Relaxed surfaces of ZnCd3S4 (I-42m)

Miller indices refer to the conventional cell with roughly a = 5.7 Å, c = 11.4 Å. A slab's termination, or an adsorbate's site, needn't be the most stable one. Unless it was free, the lattice is the bulk crystal's, which may come from another functional.

A (110) slab (9 Cd, 12 S and 3 Zn atoms), relaxed in r2SCAN+rVV10 with the first 8 atoms held:
24
Lattice="7.0023 0 0 -2.3089 6.6107 0 0 0 24.6378" pbc="T T F"
S 3.448 2.523 11.244
Cd 3.501 0 11.367
Cd -1.154 3.305 11.367
S -1.208 5.829 11.491
Zn 0 0 13.394
S 0 2.334 13.394
Cd 2.347 3.305 13.394
S 2.49 5.841 13.394
S -1.28 5.88 7.072
S 3.346 2.596 7.292
Cd 3.195 0.191 7.738
Cd 5.567 3.532 7.738
S 0.157 2.518 9.347
Zn 2.379 3.282 9.268
S 2.368 5.632 9.347
Cd -2.277 6.588 9.278
S -1.165 5.798 15.255
S 3.486 2.497 15.523
Cd -1.098 3.283 15.514
Cd 1.232 6.565 15.514
Cd 6.714 0.205 17.033
Zn 2.062 3.508 16.983
S 0.106 2.572 17.61
S 2.3 5.662 17.61

A (102) slab (18 Cd, 24 S and 6 Zn atoms), relaxed in r2SCAN+rVV10:
48
Lattice="5.7327 0 0 0 16.182 0 0 0 24.7258" pbc="T T F"
S 1.444 4.071 7.047
S 1.477 8.251 7.129
S 1.536 12.013 7.139
S 1.243 16.163 7.251
Cd 2.573 6.14 7.742
Cd 2.562 1.997 7.769
Zn 2.548 10.114 7.797
Cd 2.564 14.157 7.768
Cd 0.105 4.048 9.171
Cd 0.078 8.112 9.216
Cd 0.073 12.139 9.172
Zn 0.077 16.173 9.237
S 4.269 10.129 9.281
S 4.474 1.916 9.367
S 4.452 14.268 9.38
S 4.331 6.064 9.497
S 1.439 0.003 11.181
S 1.591 4.149 11.274
S 1.597 7.969 11.296
Cd 2.964 2.023 11.424
Zn 2.948 6.055 11.404
Cd 2.929 10.123 11.448
S 1.381 12.123 11.398
Cd 2.94 14.132 11.443
Cd 0.074 4.048 13.283
S 4.247 6.057 13.328
Cd 0.063 8.057 13.277
Zn 0.081 12.125 13.321
Cd 0.097 16.157 13.302
S 4.463 10.211 13.429
S 4.305 1.995 13.545
S 4.458 14.031 13.452
S 1.465 12.116 15.229
S 1.586 3.912 15.346
S 1.608 0.082 15.359
S 1.403 8.051 15.445
Zn 2.943 2.007 15.489
Cd 2.944 10.068 15.51
Cd 2.939 6.041 15.554
Cd 2.971 14.132 15.555
Zn 5.415 8.066 16.929
Cd 5.428 0.002 16.957
Cd 5.43 4.023 16.957
Cd 5.439 12.041 16.984
S 4.109 2.017 17.474
S 4.403 6.167 17.586
S 4.343 9.929 17.597
S 4.31 14.109 17.679
